Relaxed structures from a DFT study of SiMe(OMe)3 adsorbed on α-cristobalite SiO2(101) with 4.9 single silanols per nm²

They can include metastable forms and reference structures, such as a clean host or a free molecule. Learned potentials proposed many of the starting structures, and made any amorphous part.

A slab (C4H28O67Si33), relaxed in r2SCAN+rVV10 with the first 40 atoms held:
132
Lattice="12.8567 0 0 -2.0524 12.6918 0 0 0 29" pbc="T T F"
H 7.08 2.814 5
H 3.353 5.987 5
H -0.375 9.16 5
H 8.755 12.333 5
H 1.73 0.184 5.474
H 10.859 3.357 5.474
H 7.132 6.53 5.474
H 3.405 9.703 5.474
O 5.86 1.102 6.332
O 2.133 4.275 6.332
O 11.262 7.448 6.332
O 7.535 10.621 6.332
Si 6.589 2.542 6.355
Si 2.862 5.715 6.355
Si -0.866 8.888 6.355
Si 8.264 12.061 6.355
Si 2.254 0.294 6.843
O 9.267 0.518 6.773
Si 11.383 3.467 6.843
O 5.539 3.691 6.773
Si 7.656 6.64 6.843
O 1.812 6.864 6.773
Si 3.929 9.813 6.843
O 10.941 10.037 6.773
O 0 2.816 6.898
O 9.129 5.989 6.898
O 5.402 9.162 6.898
O 1.675 12.335 6.898
Si 5.232 0.017 7.345
O 2.383 1.84 7.29
Si 1.505 3.19 7.345
O 11.512 5.013 7.29
Si 10.634 6.363 7.345
O 7.785 8.186 7.29
Si 6.907 9.536 7.345
O 4.058 11.358 7.29
O 7.806 2.577 7.414
O 4.078 5.75 7.414
O 0.351 8.923 7.414
O 9.48 12.096 7.414
Si 1.65 8.066 7.85
Si 10.777 11.239 7.847
Si 9.106 1.718 7.852
O 10.408 2.676 7.863
Si 5.375 4.889 7.85
O 6.679 5.844 7.866
O 2.954 9.018 7.866
O -0.773 12.19 7.865
O 5.281 0.655 8.823
O 1.555 3.838 8.82
O 10.655 6.985 8.837
O 6.907 10.171 8.831
O 8.937 1.138 9.349
O 5.158 4.287 9.334
O 1.441 7.501 9.349
O 10.56 10.671 9.342
O 0.149 2.119 10.202
O 1.832 11.652 10.246
Si 4.654 0.385 10.279
Si 0.903 3.549 10.258
O 9.214 5.338 10.287
Si 10.013 6.744 10.297
O 5.555 8.492 10.31
Si 6.308 9.927 10.311
O 3.607 1.571 10.616
O -0.141 4.728 10.613
O 9.026 7.963 10.664
O 5.28 11.111 10.696
Si -1.739 10.851 10.849
Si 9.443 1.351 10.874
Si 5.679 4.474 10.854
Si 1.965 7.67 10.871
O 7.144 3.827 11.032
O 3.434 7.027 11.035
O -0.27 10.198 10.977
O 10.922 0.737 11.093
O 9.56 2.918 11.246
O 5.809 6.035 11.23
Si 12.467 1.095 11.345
O 2.083 9.221 11.313
Si 1.252 10.611 11.338
O -1.602 12.409 11.259
O 5.81 0.417 11.4
O 2.059 3.57 11.391
Si 8.662 4.257 11.367
O 11.194 6.718 11.411
Si 4.974 7.412 11.364
O 7.516 9.962 11.381
Si 3.377 2.7 11.75
Si -0.335 5.862 11.749
O 8.414 0.577 11.841
O 4.641 3.706 11.839
O 0.929 6.869 11.829
Si 8.825 9.111 11.796
Si 5.089 12.275 11.819
O 10.124 10.073 11.856
O -0.176 1.808 12.801
O 1.4 11.352 12.777
O 8.711 4.875 12.865
O 5.166 8.023 12.851
H 0.731 1.785 13.137
O 3.032 1.986 13.175
H -0.5 4.191 13.22
O -0.549 5.156 13.204
H 9.547 5.224 13.189
H 3.394 1.101 13.306
O 8.654 8.476 13.276
O 4.939 11.69 13.314
H -0.679 8.865 13.417
H 4.427 7.84 13.468
H 7.793 8.086 13.46
H 1.26 10.753 13.539
H 4.169 11.155 13.541
H 3.374 5.527 13.737
H 1.702 5.819 14.242
O 3.007 7.444 14.353
C -0.249 8.626 14.39
C 2.746 6.039 14.466
H -0.134 7.543 14.461
O 1.013 9.3 14.508
O 3.393 9.906 15.132
Si 2.34 8.665 15.226
H -0.923 8.975 15.174
H 5.366 9.244 15.19
H 2.999 5.684 15.467
C 4.675 9.856 15.772
H 5.062 10.871 15.814
H 4.591 9.459 16.787
H 1.174 7.324 16.921
C 1.962 8.081 16.936
H 2.832 7.635 17.419
H 1.613 8.909 17.556

A slab (C4H28O67Si33), relaxed in r2SCAN+rVV10 with the first 40 atoms held:
132
Lattice="12.8567 0 0 -2.0524 12.6918 0 0 0 29" pbc="T T F"
H 7.08 2.814 5
H 3.353 5.987 5
H -0.375 9.16 5
H 8.755 12.333 5
H 1.73 0.184 5.474
H 10.859 3.357 5.474
H 7.132 6.53 5.474
H 3.405 9.703 5.474
O 5.86 1.102 6.332
O 2.133 4.275 6.332
O 11.262 7.448 6.332
O 7.535 10.621 6.332
Si 6.589 2.542 6.355
Si 2.862 5.715 6.355
Si -0.866 8.888 6.355
Si 8.264 12.061 6.355
Si 2.254 0.294 6.843
O 9.267 0.518 6.773
Si 11.383 3.467 6.843
O 5.539 3.691 6.773
Si 7.656 6.64 6.843
O 1.812 6.864 6.773
Si 3.929 9.813 6.843
O 10.941 10.037 6.773
O 0 2.816 6.898
O 9.129 5.989 6.898
O 5.402 9.162 6.898
O 1.675 12.335 6.898
Si 5.232 0.017 7.345
O 2.383 1.84 7.29
Si 1.505 3.19 7.345
O 11.512 5.013 7.29
Si 10.634 6.363 7.345
O 7.785 8.186 7.29
Si 6.907 9.536 7.345
O 4.058 11.358 7.29
O 7.806 2.577 7.414
O 4.078 5.75 7.414
O 0.351 8.923 7.414
O 9.48 12.096 7.414
Si 9.103 1.72 7.849
Si 10.775 11.24 7.849
O 10.41 2.671 7.865
Si 5.379 4.893 7.851
O 6.681 5.848 7.863
Si 1.649 8.066 7.859
O 2.955 9.016 7.864
O -0.771 12.185 7.867
O 5.278 0.619 8.84
O 1.547 3.797 8.839
O 10.688 7.005 8.82
O 6.928 10.164 8.832
O 8.88 1.158 9.344
O 10.515 10.693 9.345
O 5.197 4.323 9.351
O 1.442 7.528 9.371
O 9.271 5.257 10.172
Si 10.018 6.691 10.245
O 5.471 8.487 10.235
Si 4.648 0.359 10.3
O 0.15 2.086 10.266
Si 0.922 3.51 10.297
Si 6.27 9.896 10.277
O 1.815 11.63 10.295
O 3.626 1.567 10.62
O -0.117 4.704 10.635
O 8.951 7.852 10.587
O 5.27 11.103 10.648
Si 9.414 1.331 10.861
Si 5.687 4.525 10.882
Si 1.912 7.694 10.915
Si 11.033 10.816 10.87
O 10.882 0.684 10.998
O -0.347 10.181 10.964
O 7.17 3.924 11.1
O 3.389 7.081 11.112
O 9.547 2.886 11.286
Si 8.72 4.269 11.34
O 5.782 6.088 11.278
O 5.804 0.371 11.428
Si 12.404 1.073 11.383
O 2.085 3.531 11.418
O 11.167 6.704 11.384
Si 4.932 7.457 11.371
O 1.995 9.24 11.389
O 7.442 9.859 11.395
Si 1.153 10.625 11.377
O -1.712 12.349 11.382
Si 8.749 8.976 11.731
O 8.397 0.557 11.843
Si 3.423 2.686 11.777
O 4.66 3.728 11.832
Si -0.37 5.84 11.757
O 0.88 6.862 11.849
O 10.03 9.96 11.81
Si 5.092 12.231 11.804
O 12.526 1.831 12.808
O 8.937 5.019 12.778
O 5.088 8.148 12.838
O 1.173 11.391 12.811
H 9.838 4.971 13.13
H 3.359 0.998 13.207
O 3.256 1.958 13.213
O -0.72 5.122 13.179
H 8.623 7.281 13.175
H 5.986 8.233 13.181
O 8.476 8.237 13.16
H -0.415 4.211 13.278
H 4.561 10.702 13.336
O 4.998 11.556 13.271
H 0.431 11.163 13.41
H 8.964 11.853 13.39
H -0.032 1.326 13.595
H -0.334 8.795 13.58
H 10.866 8.772 14.21
O -1.001 10.612 14.268
C -0.988 9.177 14.363
H 8.623 10.481 14.442
C 9.031 11.493 14.417
O 0.484 0.38 14.954
H 8.384 12.127 15.028
Si 10.748 11.522 15.073
H 1.897 1.818 15.328
H -0.611 8.873 15.34
H 2.499 0.159 15.467
C 1.651 0.817 15.67
O 10.831 10.996 16.616
H 1.449 0.82 16.742
H 8.924 10.995 17.447
C 9.921 11.406 17.627
H 9.847 12.497 17.683
H 10.288 11.032 18.582

A slab (C4H28O67Si33), relaxed in r2SCAN+rVV10 with the first 40 atoms held:
132
Lattice="12.8567 0 0 -2.0524 12.6918 0 0 0 29" pbc="T T F"
H 7.08 2.814 5
H 3.353 5.987 5
H -0.375 9.16 5
H 8.755 12.333 5
H 1.73 0.184 5.474
H 10.859 3.357 5.474
H 7.132 6.53 5.474
H 3.405 9.703 5.474
O 5.86 1.102 6.332
O 2.133 4.275 6.332
O 11.262 7.448 6.332
O 7.535 10.621 6.332
Si 6.589 2.542 6.355
Si 2.862 5.715 6.355
Si -0.866 8.888 6.355
Si 8.264 12.061 6.355
Si 2.254 0.294 6.843
O 9.267 0.518 6.773
Si 11.383 3.467 6.843
O 5.539 3.691 6.773
Si 7.656 6.64 6.843
O 1.812 6.864 6.773
Si 3.929 9.813 6.843
O 10.941 10.037 6.773
O 0 2.816 6.898
O 9.129 5.989 6.898
O 5.402 9.162 6.898
O 1.675 12.335 6.898
Si 5.232 0.017 7.345
O 2.383 1.84 7.29
Si 1.505 3.19 7.345
O 11.512 5.013 7.29
Si 10.634 6.363 7.345
O 7.785 8.186 7.29
Si 6.907 9.536 7.345
O 4.058 11.358 7.29
O 7.806 2.577 7.414
O 4.078 5.75 7.414
O 0.351 8.923 7.414
O 9.48 12.096 7.414
Si 9.103 1.72 7.849
Si 10.774 11.24 7.849
O 10.41 2.67 7.865
Si 5.379 4.893 7.852
O 6.681 5.848 7.863
Si 1.649 8.066 7.859
O 2.955 9.016 7.864
O -0.771 12.185 7.867
O 5.277 0.618 8.84
O 1.546 3.797 8.839
O 10.688 7.005 8.82
O 6.928 10.164 8.832
O 8.88 1.158 9.345
O 10.514 10.692 9.345
O 5.197 4.323 9.351
O 1.442 7.528 9.371
O 9.272 5.256 10.171
Si 10.018 6.69 10.245
O 5.471 8.486 10.234
Si 4.648 0.359 10.3
O 0.15 2.084 10.267
Si 0.923 3.51 10.297
Si 6.269 9.895 10.276
O 1.815 11.63 10.297
O 3.626 1.567 10.621
O -0.117 4.703 10.635
O 8.95 7.85 10.586
O 5.269 11.102 10.648
Si 9.414 1.33 10.861
Si 5.687 4.524 10.882
Si 1.911 7.694 10.915
Si 11.032 10.815 10.869
O 10.882 0.684 10.998
O -0.347 10.18 10.963
O 7.169 3.924 11.1
O 3.389 7.081 11.113
O 9.547 2.885 11.287
Si 8.72 4.268 11.34
O 5.782 6.088 11.278
O 5.805 0.371 11.428
Si 12.404 1.072 11.383
O 2.085 3.531 11.419
O 11.167 6.704 11.384
Si 4.931 7.457 11.371
O 1.995 9.239 11.39
O 7.441 9.859 11.394
Si 1.152 10.624 11.378
O -1.713 12.348 11.383
Si 8.748 8.975 11.73
O 8.397 0.556 11.843
Si 3.423 2.686 11.778
O 4.659 3.728 11.833
Si -0.371 5.839 11.756
O 0.88 6.861 11.849
O 10.029 9.957 11.809
Si 5.092 12.23 11.804
O 12.527 1.831 12.808
O 8.937 5.02 12.778
O 5.089 8.149 12.838
O 1.17 11.389 12.812
H 9.837 4.972 13.13
H 3.359 0.998 13.209
O 3.254 1.958 13.214
O -0.72 5.122 13.179
H 8.623 7.28 13.175
H 5.987 8.231 13.18
O 8.473 8.235 13.159
H -0.415 4.21 13.278
H 4.566 10.698 13.334
O 4.997 11.555 13.27
H 0.425 11.162 13.409
H 8.96 11.858 13.374
H -0.034 1.326 13.596
H -0.359 8.795 13.56
H 10.853 8.773 14.219
O -1.011 10.611 14.262
C -0.999 9.177 14.356
H 8.606 10.49 14.428
C 9.021 11.5 14.403
O 0.476 0.377 14.956
H 8.375 12.139 15.01
Si 10.735 11.52 15.067
H 1.896 1.807 15.335
H -0.605 8.871 15.325
H 2.49 0.144 15.467
C 1.645 0.806 15.673
O 10.809 10.985 16.607
H 1.445 0.805 16.745
H 8.888 10.981 17.408
C 9.886 11.376 17.614
H 9.823 12.466 17.698
H 10.234 10.973 18.564

A slab (C4H28O67Si33), relaxed in r2SCAN+rVV10 with the first 40 atoms held:
132
Lattice="12.8567 0 0 -2.0524 12.6918 0 0 0 29" pbc="T T F"
H 7.08 2.814 5
H 3.353 5.987 5
H -0.375 9.16 5
H 8.755 12.333 5
H 1.73 0.184 5.474
H 10.859 3.357 5.474
H 7.132 6.53 5.474
H 3.405 9.703 5.474
O 5.86 1.102 6.332
O 2.133 4.275 6.332
O 11.262 7.448 6.332
O 7.535 10.621 6.332
Si 6.589 2.542 6.355
Si 2.862 5.715 6.355
Si -0.866 8.888 6.355
Si 8.264 12.061 6.355
Si 2.254 0.294 6.843
O 9.267 0.518 6.773
Si 11.383 3.467 6.843
O 5.539 3.691 6.773
Si 7.656 6.64 6.843
O 1.812 6.864 6.773
Si 3.929 9.813 6.843
O 10.941 10.037 6.773
O 0 2.816 6.898
O 9.129 5.989 6.898
O 5.402 9.162 6.898
O 1.675 12.335 6.898
Si 5.232 0.017 7.345
O 2.383 1.84 7.29
Si 1.505 3.19 7.345
O 11.512 5.013 7.29
Si 10.634 6.363 7.345
O 7.785 8.186 7.29
Si 6.907 9.536 7.345
O 4.058 11.358 7.29
O 7.806 2.577 7.414
O 4.078 5.75 7.414
O 0.351 8.923 7.414
O 9.48 12.096 7.414
Si 9.105 1.719 7.846
Si 5.376 4.893 7.848
O 10.407 2.674 7.866
O 6.681 5.845 7.864
Si 1.653 8.065 7.851
O 2.953 9.023 7.862
Si 10.778 11.236 7.85
O -0.776 12.191 7.864
O 5.249 0.65 8.832
O 1.5 3.817 8.834
O 10.673 6.996 8.827
O 6.952 10.188 8.819
O 8.899 1.131 9.335
O 5.168 4.323 9.344
O 1.486 7.485 9.349
O 10.571 10.642 9.338
O 5.545 8.484 10.215
Si 4.6 0.417 10.29
O 0.077 2.186 10.322
Si 0.883 3.592 10.309
O 9.247 5.347 10.283
Si 10.042 6.758 10.287
Si 6.298 9.915 10.261
O 1.751 11.701 10.276
O 3.607 1.634 10.649
O 9.018 7.964 10.618
O 5.257 11.099 10.608
O -0.123 4.803 10.677
Si 9.411 1.323 10.855
Si 5.709 4.512 10.857
Si 1.994 7.713 10.872
Si 11.089 10.847 10.859
O 7.175 3.856 11.012
O 10.874 0.68 11.065
O 3.467 7.094 11.103
O -0.306 10.199 11.055
O 2.113 9.282 11.228
O -1.629 12.414 11.213
O 9.548 2.883 11.252
O 5.853 6.074 11.252
O 5.78 0.4 11.402
Si 12.414 1.072 11.379
O 2.081 3.608 11.391
Si 8.705 4.262 11.35
O 11.203 6.784 11.407
Si 5.015 7.451 11.353
O 7.455 9.948 11.392
Si 1.219 10.621 11.367
Si 5.048 12.23 11.747
O 8.366 0.548 11.821
Si 3.406 2.772 11.793
Si -0.314 5.957 11.806
O 0.955 6.954 11.842
Si 8.779 9.091 11.753
O 10.043 10.094 11.845
O 4.692 3.75 11.851
O 8.899 4.92 12.823
O 5.235 8.15 12.813
O -0.188 1.573 12.897
O 1.302 11.241 12.863
H 6.143 8.123 13.147
O 8.429 8.378 13.179
H 2.168 11.492 13.201
O 4.798 11.526 13.194
O 3.253 2.13 13.272
O -0.451 5.346 13.296
H 4.966 10.578 13.251
H 2.451 1.622 13.428
H 12.041 2.153 13.361
H 8.855 7.532 13.356
H 8.858 4.248 13.536
H 11.64 4.799 13.509
H 6.959 2.426 13.566
H 9.735 0.029 13.806
O 8.787 2.759 14.44
H 9.328 12.448 14.428
C 7.464 2.201 14.505
H 7.509 1.118 14.634
C 8.271 12.495 14.697
O 11.285 3.058 14.77
H 0.431 3.506 14.845
H 7.957 11.53 15.093
H 6.903 2.648 15.327
Si 9.968 2.38 15.518
C -0.348 3.177 15.529
O 10.117 0.783 15.721
H -0.073 2.213 15.964
H -0.467 3.921 16.317
H 9.647 4.199 17.138
C 9.681 3.109 17.184
H 8.731 2.758 17.592
H 10.463 2.818 17.887

The free adsorbate (C4H12O3Si), relaxed in r2SCAN+rVV10:
20
C4H12O3Si
Si -0.026 0.534 0.003
C -0.314 -0.093 1.725
H -0.644 0.724 2.369
H -1.086 -0.866 1.751
H 0.591 -0.522 2.161
C 0.335 -2.056 -0.762
O 0.564 -0.671 -0.938
H -0.708 -2.32 -0.965
H 0.584 -2.38 0.253
H 0.97 -2.596 -1.464
C -2.421 0.369 -1.168
O -1.388 1.169 -0.626
H -2.851 -0.303 -0.416
H -2.059 -0.228 -2.01
H -3.211 1.03 -1.524
C 2.386 1.628 0.339
O 1.028 1.77 -0.041
H 2.896 2.566 0.123
H 2.873 0.825 -0.222
H 2.481 1.421 1.411
